Relaxed structures: amorphous C56Si30N14 at 2.972 g/cm³

A learned potential made each cell by melting and quenching, and DFT then relaxed it at 0 K.

A cell of the glass, at a fixed density (56 C, 14 N and 30 Si atoms), relaxed in r2SCAN+rVV10:
100
Lattice="9.8516 0 0 0 9.8516 0 0 0 9.8516" pbc="T T T"
C 8.758 3.867 0.143
C 0.142 4.532 0.061
Si 7.035 9.448 0.294
N 7.069 1.318 0.526
C 0.314 5.98 0.488
C 8.627 8.627 0.711
Si 8.439 6.778 0.75
Si 8.605 2.083 0.869
Si 4.264 8.684 0.901
C 2.792 4.158 1.147
C 3.192 0.337 1.228
C 5.948 8.505 1.412
Si 6.042 6.599 1.456
C 3.581 7.062 1.541
C 4.312 5.926 1.603
Si 1.855 8.945 1.603
C 4.045 4.542 1.815
C 3.162 1.571 2.056
C 1.887 3.711 2.209
C 1.919 2.255 2.251
Si 1.028 6.26 2.285
C 0.722 1.604 2.442
C 4.395 2.084 2.528
C 2.476 7.386 2.458
Si 9.001 8.913 2.498
C 0.689 0.114 2.597
C 9.265 2.276 2.643
C 4.669 3.57 2.669
C 1.122 4.564 2.945
C 5.391 1.213 3.022
Si 5.887 9.307 3.049
C 6.424 5.983 3.093
C 9.62 7.286 3.156
Si 9.254 4.075 3.297
Si 8.165 6.214 3.407
N 7.622 9.346 3.419
C 5.594 3.799 3.703
C 6.245 4.983 4.05
Si 3.385 7.413 4.133
N 5.016 8.155 4.118
C 8.987 2.492 4.229
Si 1.364 0.075 4.344
Si 6.014 2.199 4.418
Si 0.31 7.601 4.893
Si 8.027 0.133 4.97
C 7.767 1.946 4.978
N 3.44 5.898 4.995
C 2.09 8.324 5.047
C 3.282 2.439 5.145
C 7.64 6.605 5.184
C 2.064 1.568 5.29
C 7.107 5.201 5.287
C 9.717 9.419 5.345
Si 6.152 7.79 5.411
Si 0.571 2.641 5.539
Si 2.992 4.249 5.528
C 4.532 1.811 5.558
N 1.291 4.196 5.901
N 6.813 9.3 5.911
C 8.878 6.757 6.07
C 7.727 4.497 6.304
C 4.473 0.811 6.521
C 1.944 8.674 6.554
C 0.428 9.06 6.634
Si 7.906 2.676 6.658
Si 3.773 6.319 6.65
N 5.189 7.263 6.748
Si 2.683 0.547 6.753
C 8.743 5.423 6.963
N 9.585 2.371 7.061
N 3.756 4.626 7.076
Si 6.145 0.343 7.185
C 8.658 7.541 7.344
Si 0.683 4.882 7.384
C 2.369 7.415 7.526
N 6.851 1.833 7.668
C 9.425 8.678 7.689
C 8.176 6.391 7.963
C 1.352 6.455 8.054
N 2.116 1.229 8.239
Si 5.419 7.817 8.351
Si 0.673 2.138 8.515
N 6.466 9.168 8.545
Si 3.988 3.95 8.639
C 2.664 8.212 8.75
C 3.928 8.8 8.928
N 4.491 2.229 9.074
C 1.158 3.849 9.142
Si 6.202 2.245 9.218
C 5.438 4.915 9.183
C 7.515 6.042 9.186
Si 3.431 0.9 9.315
C 5.976 6.278 9.31
C 1.03 6.8 9.345
Si 9.799 9.29 9.371
C 6.42 4.003 9.474
C 7.654 4.603 9.611
N 9.727 1.155 9.681
C 2.52 4.102 9.672
C 1.547 8.194 9.683

A cell of the glass, at a fixed density (56 C, 14 N and 30 Si atoms), relaxed in r2SCAN+rVV10:
100
Lattice="9.8516 0 0 0 9.8516 0 0 0 9.8516" pbc="T T T"
C 3.414 1.234 0.102
C 0.379 2.865 0.065
C 4.453 3.647 0.17
C 0.579 1.409 0.332
C 2.175 8.109 0.411
C 9.134 3.605 0.727
Si 5.814 6.614 0.709
C 1.838 4.799 0.876
Si 2.78 6.389 0.885
C 6.7 5.075 1.138
C 2.852 1.325 1.352
Si 7.406 1.534 1.502
C 1.425 0.942 1.572
Si 5.406 3.893 1.684
Si 0.093 5.076 1.677
C 8.721 2.737 1.847
Si 8.221 8.185 1.928
Si 1.501 8.944 1.969
N 6.014 2.319 2.05
Si 2.914 3.925 2.169
C 5.48 7.615 2.184
N 7.891 0.165 2.391
C 7.416 5.369 2.374
C 8.597 6.22 2.407
C 3.309 2.121 2.493
N 0.024 8.332 2.481
Si 3.825 7.188 2.827
C 6.57 8.114 2.831
C 1.151 1.265 2.982
C 9.454 2.883 2.981
Si 4.952 1.876 3.26
C 0.286 4.181 3.294
C 2.553 8.386 3.482
C 2.414 1.688 3.649
C 1.767 4.055 3.611
C 6.974 4.989 3.586
N 4.78 0.272 3.736
C 9.823 1.707 3.821
C 8.924 6.304 3.933
Si 8.5 0.504 3.984
Si 0.037 7.812 4.135
C 4.144 6.025 4.242
Si 6.134 9.262 4.223
Si 3.188 0.061 4.267
Si 5.328 4.571 4.301
C 9.48 4.938 4.471
Si 2.374 5.634 4.507
C 1.962 2.85 4.575
C 7.961 5.365 4.611
C 1.771 7.465 4.55
N 5.223 2.854 4.668
N 7.064 0.813 4.901
N 9.256 9.146 4.979
C 0.709 2.083 5.061
N 5.87 8.276 5.624
Si 4.944 6.808 5.704
Si 6.241 2.078 5.83
C 2.543 3.3 5.834
C 0.331 4.869 5.794
C 7.345 5.29 5.938
N 3.128 9.539 5.933
C 1.858 4.686 5.985
C 5.88 5.259 6.12
Si 2.201 8.163 6.23
C 0.846 1.523 6.289
Si 9.658 9.757 6.554
C 2.222 2.195 6.864
N 3.51 7.087 6.879
N 5.405 0.901 7.049
C 8.079 4.891 7.008
C 9.512 4.921 6.967
Si 6.452 9.224 6.954
C 5.372 4.331 7.111
Si 3.552 0.784 7.164
Si 2.665 5.564 7.331
N 0.894 8.533 7.29
N 8.069 9.743 7.322
C 6.365 3.259 7.463
C 4.032 4.463 7.806
C 7.377 4.187 8.018
Si 2.812 3.086 8.355
C 5.929 8.193 8.354
Si 0.694 5.218 8.461
Si 4.219 7.547 8.46
Si 5.847 1.879 8.569
Si 8.24 0.138 9.014
C 3.283 0.201 8.957
Si 0.759 8.513 9.058
C 4.338 4.747 9.22
C 3.063 8.721 9.238
C 0.136 0.39 9.384
C 4.247 2.311 9.371
C 9.185 6.069 9.387
C 9.148 7.424 9.411
C 6.671 7.758 9.413
C 1.479 3.801 9.494
N 7.078 1.246 9.627
C 4.291 6.143 9.647
Si 7.936 4.667 9.659
C 7.996 8.284 9.841

A cell of the glass, at a fixed density (56 C, 14 N and 30 Si atoms), relaxed in r2SCAN+rVV10:
100
Lattice="9.8516 0 0 0 9.8516 0 0 0 9.8516" pbc="T T T"
C 9.679 5.916 0.138
C 7.347 5.026 0.179
N 0.677 9.07 0.193
C 3.959 2.527 0.3
C 5.281 1.981 0.686
Si 8.606 3.799 0.805
Si 2.253 8.756 0.813
N 7.916 9.411 0.8
C 2.711 4.869 1.138
C 1.631 2.977 1.229
C 5.222 8.246 1.176
C 3.151 3.315 1.319
C 0.005 5.083 1.369
Si 9.473 9.316 1.465
N 2.762 0.287 1.738
Si 6.959 8.337 1.743
C 1.286 4.379 1.825
Si 6.404 5.445 1.768
Si 4.513 0.076 1.91
C 7.812 2.941 2.097
Si 6.049 3.072 2.064
C 5.122 6.925 2.07
N 2.208 7.505 2.098
N 0.01 0.921 2.247
Si 1.602 1.461 2.262
Si 3.41 6.221 2.262
C 9.157 5.575 2.603
Si 8.461 1.602 2.813
C 7.846 5.77 2.892
N 9.524 8.325 2.871
Si 3.595 3.026 3.254
C 1.087 4.342 3.385
Si 1.021 7.397 3.397
N 7.469 0.463 3.529
C 5.328 2.436 3.594
C 0.351 5.625 3.699
C 4.856 9.42 3.722
C 2.075 2.054 3.93
Si 5.509 7.69 3.884
C 3.609 5.752 4.077
Si 8.392 8.931 4.055
Si 5.964 0.863 4.308
C 1.139 3.263 4.289
C 3.648 4.436 4.431
Si 7.712 6.101 4.692
C 4.041 6.935 4.862
C 7.187 7.82 4.896
Si 3.481 8.994 4.874
C 2.367 0.905 4.995
C 9.521 5.704 5.072
N 1.239 7.98 5.084
Si 5.805 3.188 5.206
N 9.218 0.042 5.324
C 0.289 3.362 5.531
C 9.194 4.359 5.567
C 4.043 3.704 5.709
C 6.783 4.751 5.656
Si 1.009 9.67 5.676
C 6.412 1.577 6.055
C 6.967 8.703 6.068
Si 3.049 2.143 6.281
C 8.005 4.219 6.338
Si 0.722 6.766 6.324
Si 7.932 0.428 6.408
N 3.731 8.751 6.562
C 5.791 5.121 6.686
Si 3.726 6.985 6.711
C 4.522 4.52 6.832
C 0.386 2.907 6.913
N 2.175 6.324 7.231
C 1.652 2.601 7.344
C 6.684 8.356 7.342
N 1.313 9.603 7.371
C 7.97 3.63 7.573
C 6.029 6.163 7.593
Si 5.575 1.136 7.714
C 7.103 7.012 7.7
C 3.819 1.393 7.819
Si 2.963 9.598 7.807
C 9.256 3.149 7.951
C 9.674 7.207 7.98
N 8.607 0.322 8.059
C 4.802 6.624 8.223
C 8.317 6.726 8.307
C 6.084 9.268 8.328
Si 0.081 9.082 8.398
C 1.99 2.584 8.681
Si 4.338 4.797 8.669
C 1.937 5.996 8.655
Si 6.54 3.821 8.838
C 3.34 2.208 8.968
C 0.646 6.437 9.002
Si 4.864 8.156 9.247
N 3.213 8.708 9.248
Si 7.366 0.404 9.269
C 6.297 1.961 9.328
C 9.617 3.05 9.321
C 2.751 5.229 9.495
C 8.343 5.962 9.475
C 1.086 2.846 9.695

A cell of the glass, at a fixed density (56 C, 14 N and 30 Si atoms), relaxed in r2SCAN+rVV10:
100
Lattice="9.8516 0 0 0 9.8516 0 0 0 9.8516" pbc="T T T"
C 9.507 2.462 0.134
Si 7.968 1.334 0.182
C 3.104 8.643 0.387
Si 6.038 4.472 0.511
N 2.506 1.98 0.557
C 9.739 3.779 0.578
C 3.321 7.159 0.697
N 2.818 4.697 0.829
Si 1.665 6.069 0.771
C 8.742 7.673 0.766
Si 4.911 0.814 1.235
Si 0.951 1.712 1.246
Si 7.096 8.507 1.211
N 7.069 3.463 1.511
C 7.796 0.341 1.686
N 5.417 5.491 1.719
N 0.851 0.086 1.831
C 3.276 1.504 1.751
Si 3.784 5.788 1.787
C 0.202 4.08 2.016
Si 2.562 9.596 2
C 0.703 5.535 2.31
Si 9.22 6.828 2.344
Si 6.085 2.36 2.432
N 7.885 5.829 2.543
Si 8.206 4.194 2.592
Si 9.278 9.693 2.73
C 0.78 2.772 2.844
C 7.298 1.073 2.987
C 3.356 2.468 2.951
Si 6.319 6.294 2.953
C 6.489 8.068 2.989
Si 5.796 9.723 3.235
N 3.4 5.615 3.445
C 2.143 2.832 3.542
C 4.642 2.904 3.527
C 2.928 8.765 3.555
C 1.769 7.867 3.693
Si 1.763 6.005 3.773
C 9.219 8.087 3.767
C 8.615 1.141 3.876
C 9.686 2.287 4.023
Si 4.49 4.588 4.333
C 0.645 8.297 4.399
N 5.974 5.498 4.472
Si 8.525 3.62 4.821
Si 7.599 8.184 4.782
C 5.367 0.135 5.03
Si 3.784 9.014 5.044
C 2.055 2.631 5.058
C 0.744 1.843 5.18
Si 8.069 1.106 5.644
C 9.452 4.989 5.732
C 1.001 5.477 5.663
C 3.114 1.874 5.79
Si 5.031 1.85 5.775
Si 6.761 6.3 5.802
C 0.732 8.894 5.794
C 6.704 9.616 5.777
N 3.794 4.728 5.899
C 1.086 0.527 5.952
N 3.13 7.705 5.981
C 7.299 2.783 6.063
Si 2.251 4.07 6.306
C 2.528 0.786 6.419
C 0.004 1.464 6.436
C 9.224 8.396 6.443
C 8.557 5.829 6.617
Si 3.921 6.284 6.631
C 1.784 8.019 6.575
C 1.013 6.676 6.738
C 9.43 7.037 6.706
N 5.568 6.551 7.015
C 6.293 9.644 7.245
C 3.038 0.043 7.565
C 5.35 0.991 7.599
C 7.656 3.084 7.604
C 2.144 8.801 7.882
Si 9.317 2.034 8.095
C 1.976 3.813 8.14
C 1.433 6.241 8.158
C 2.998 6.23 8.185
C 6.686 8.795 8.243
Si 8.557 8.774 8.17
C 4.207 0.253 8.269
Si 8.111 4.851 8.266
C 1.019 4.821 8.542
N 8.817 0.494 8.731
Si 6.231 2.26 8.7
Si 5.636 6.75 8.756
N 6.811 5.523 9.214
C 3.82 6.548 9.219
C 1.969 8.417 9.151
C 1.005 7.246 9.305
C 9.722 4.777 9.395
C 9.406 7.707 9.438
N 4.98 3.358 9.466
C 5.885 8.53 9.508
Si 3.144 3.411 9.598
C 4.486 9.393 9.605

A cell of the glass, at a fixed density (56 C, 14 N and 30 Si atoms), relaxed in r2SCAN+rVV10:
100
Lattice="9.8516 0 0 0 9.8516 0 0 0 9.8516" pbc="T T T"
C 5.216 5.212 0.132
Si 3.391 6.085 0.348
Si 2.323 3.312 0.628
C 1.683 5.153 0.741
C 2.54 8.602 0.985
N 8.934 8.053 1.077
C 5.62 9.106 1.097
N 8.489 1.208 1.347
C 3.978 3.01 1.269
C 2.583 0.06 1.431
Si 9.403 2.705 1.405
C 3.338 7.496 1.599
C 1.298 0.688 1.695
Si 6.812 1.572 1.696
C 1.269 2.23 1.738
Si 9.428 9.63 1.651
Si 6.168 5.456 1.781
Si 5.195 7.499 1.931
Si 3.944 1.255 2.022
N 7.808 5.665 2.148
C 1.008 5.782 2.051
C 5.633 0.226 2.2
Si 9.148 6.689 2.257
N 9.04 3.577 2.877
Si 4.139 3.89 2.985
C 6.393 2.625 3.081
C 5.974 4.071 3.1
Si 2.401 6.719 3.065
C 1.759 2.729 3.177
Si 0.828 4.433 3.294
C 3.261 2.275 3.447
N 9.383 9.369 3.371
C 5.922 7.975 3.498
C 6.017 9.326 3.455
Si 1.077 0.322 3.611
C 3.511 5.44 3.661
Si 7.607 4.652 3.806
Si 8.918 2.356 4.18
C 9.139 6.641 4.241
C 0.901 2.023 4.265
C 2.349 9.279 4.533
Si 8.341 0.172 4.634
Si 5.641 1.817 4.553
C 6.431 0.173 4.7
C 3.696 1.645 4.718
C 0.144 5.446 4.692
C 6.265 7.142 4.702
C 2.051 7.824 4.822
C 7.597 6.232 4.869
C 3.388 0.19 5.013
Si 4.454 6.128 5.059
N 8.199 3.506 5.171
Si 0.168 7.756 5.498
C 5.673 9.276 5.747
N 3.266 2.549 5.789
Si 1.55 2.584 5.863
C 3.044 7.274 5.872
C 6.334 8.009 5.916
N 9.266 9.293 5.925
C 4.337 9.366 5.882
N 5.864 2.627 6.029
C 0.296 5.282 6.065
C 7.876 6.338 6.397
Si 7.472 2.803 6.504
N 4.402 5.109 6.525
Si 4.492 3.401 6.635
C 1.127 4.237 6.561
C 3.633 8.407 6.726
C 9.438 6.369 6.825
C 7.183 7.588 6.841
Si 2.979 5.872 7.212
C 1.021 1.53 7.255
Si 9.549 0.317 7.376
N 8.227 1.475 7.542
N 7.415 3.789 7.85
C 1.775 4.363 7.867
Si 7.537 5.417 8.023
C 3.007 9.238 7.964
C 2.111 1.748 8.07
C 4.111 8.151 8.099
C 3.173 0.794 8.209
C 7.096 8.095 8.213
C 4.108 2.958 8.358
C 9.238 6.209 8.416
C 4.346 1.496 8.537
C 2.551 3.131 8.486
C 3.181 6.991 8.637
N 0.165 9.018 8.644
C 5.508 8.431 8.701
Si 7.963 2.576 8.898
C 6.216 7.249 9.044
Si 1.821 8.416 9.088
C 5.477 1.057 9.237
Si 0.459 4.89 9.193
C 6.177 5.927 9.155
Si 8.795 7.904 9.182
N 9.259 3.459 9.724
C 5.562 9.518 9.671
C 6.376 2.116 9.826
Si 5.086 3.455 9.795

A cell of the glass, at a fixed density (56 C, 14 N and 30 Si atoms), relaxed in r2SCAN+rVV10:
100
Lattice="9.8516 0 0 0 9.8516 0 0 0 9.8516" pbc="T T T"
C 9.037 4.218 0.132
C 0.671 4.202 0.24
N 3 6.078 0.332
Si 6.185 6.038 0.437
C 6.462 0.351 0.691
Si 8.502 7.821 0.721
Si 1.591 1.19 0.797
N 0.62 7.248 0.79
Si 4.264 2.854 0.996
C 6.906 3.664 0.971
C 8.29 3.479 1.124
C 4.076 1.05 1.191
C 5.28 0.38 1.413
Si 8.853 1.758 1.484
C 7.7 6.387 1.52
C 7.454 9.307 1.528
C 2.927 0.405 1.639
C 5.883 3.362 1.919
N 5.176 6.086 1.861
Si 1.277 3.834 1.965
Si 3.553 5.666 1.95
C 0.687 2.106 2.114
C 3.129 3.848 2.249
C 8.228 0.41 2.411
Si 8.436 4.905 2.353
C 6.547 8.725 2.539
C 5.339 9.392 2.546
Si 1.063 6.995 2.644
Si 6.395 6.959 2.711
C 0.336 5.233 2.942
C 2.98 9.571 2.855
N 2.755 6.78 3.043
C 6.073 3.633 3.287
C 4.24 9.357 3.384
C 3.622 2.977 3.459
Si 1.198 1.43 3.725
C 7.434 4.139 3.787
C 0.627 8.496 3.763
C 1.847 9.538 3.846
Si 8.713 9.787 4.047
C 4.838 3.522 4.212
C 2.569 2.457 4.436
C 6.278 6.775 4.487
Si 3.552 7.269 4.525
Si 0.351 4.618 4.74
C 9.608 1.342 4.817
Si 8.575 2.932 4.8
C 4.273 4.814 4.805
C 4.277 9.006 4.8
C 4.948 6.134 5.014
Si 7.646 5.673 5.128
C 1.991 3.715 5.237
Si 6.098 8.517 5.313
C 3.027 4.753 5.381
Si 0.587 7.665 5.379
N 7.523 9.515 5.35
C 3.08 9.804 5.425
C 3.031 1.523 5.655
C 5.041 3.02 5.689
C 9.472 6.143 5.716
N 2.354 7.302 5.821
N 7.499 2.466 6.033
C 4.222 2.17 6.364
Si 0.336 0.799 6.518
Si 7.553 0.877 6.647
C 1.588 3.238 6.612
C 1.935 1.765 6.755
Si 6.444 3.566 6.773
C 7.078 5.3 6.844
Si 2.616 5.843 6.766
Si 5.474 6.279 6.808
C 0.49 8.795 6.819
N 5.903 7.914 6.906
Si 2.375 8.764 6.862
C 9.522 6.166 7.316
N 8.967 1.122 7.639
C 1.208 3.994 7.693
N 4.043 5.977 7.706
N 6.376 0.393 7.805
C 3.988 2.15 7.844
C 8.265 5.441 7.818
C 1.066 5.53 7.767
C 2.689 1.733 8.049
C 9.652 7.88 7.95
Si 6.542 8.546 8.337
N 2.732 8.251 8.525
C 6.142 3.292 8.556
C 8.409 8.406 8.8
C 4.806 2.673 8.962
C 1.266 3.377 9.004
C 8.136 4.752 9.016
Si 3.898 7.048 9.045
Si 6.284 1.49 9.12
Si 8.971 0.452 9.214
C 2.001 2.255 9.23
Si 1.132 8.34 9.261
N 5.571 7.455 9.416
C 6.71 4.364 9.483
Si 1.363 5.816 9.668
N 0.694 0.011 9.779
